Relaxed structures: Im-3m Na(110) on Im-3m Cr(110)

2 cells of Na(110) on 2 of Cr(110), with [001] along [1-10]; the film is strained by −0.2% and −0.2% in the plane and +0.4% along its normal. The learned potential PET-MAD placed the film on the substrate, for up to three pairs of terminations. DFT then relaxed up to 6 Å on each side of the interface, with the rest of the substrate held and the rest of the film rigid, and the same atoms of each slab alone.

The interface (Cr24Na8), relaxed in r2SCAN+rVV10:
32
Lattice="0 4.173 0 -5.9016 0 0 0 0 35.84" pbc="T T F"
Cr -4.426 0 6.823
Cr -1.475 0 6.823
Cr -2.951 2.087 6.823
Cr 0 2.087 6.823
Cr -2.951 0 8.91
Cr 0 0 8.91
Cr -4.426 2.087 8.91
Cr -1.475 2.087 8.91
Cr -4.426 0 10.996
Cr -1.475 0 10.996
Cr -2.951 2.087 10.996
Cr 0 2.087 10.996
Cr -2.95 0 13.078
Cr 0 0 13.078
Cr -4.426 2.088 13.077
Cr -1.475 2.086 13.077
Cr -4.425 0.005 15.166
Cr -5.901 2.087 15.159
Cr -2.949 2.087 15.159
Cr -1.474 4.169 15.167
Cr -4.425 2.108 17.235
Cr -1.474 2.066 17.239
Cr -5.899 0.001 17.274
Cr -2.95 0.001 17.274
Na -4.422 1.011 19.996
Na -1.468 3.194 19.999
Na -1.295 1.07 23.08
Na -4.244 3.146 23.077
Na -4.259 1.069 26.082
Na -1.308 3.155 26.082
Na -1.308 1.073 29.05
Na -4.259 3.16 29.05

The strained slab of Im-3m Na(110) alone (Na8), relaxed in r2SCAN+rVV10:
8
Lattice="0 4.173 0 -5.9016 0 0 0 0 22.4" pbc="T T F"
Na -4.256 1.093 6.647
Na -1.304 3.177 6.731
Na -1.307 1.069 9.725
Na -4.249 3.155 9.698
Na -4.267 1.068 12.696
Na -1.316 3.155 12.696
Na -1.316 1.072 15.663
Na -4.267 3.159 15.663
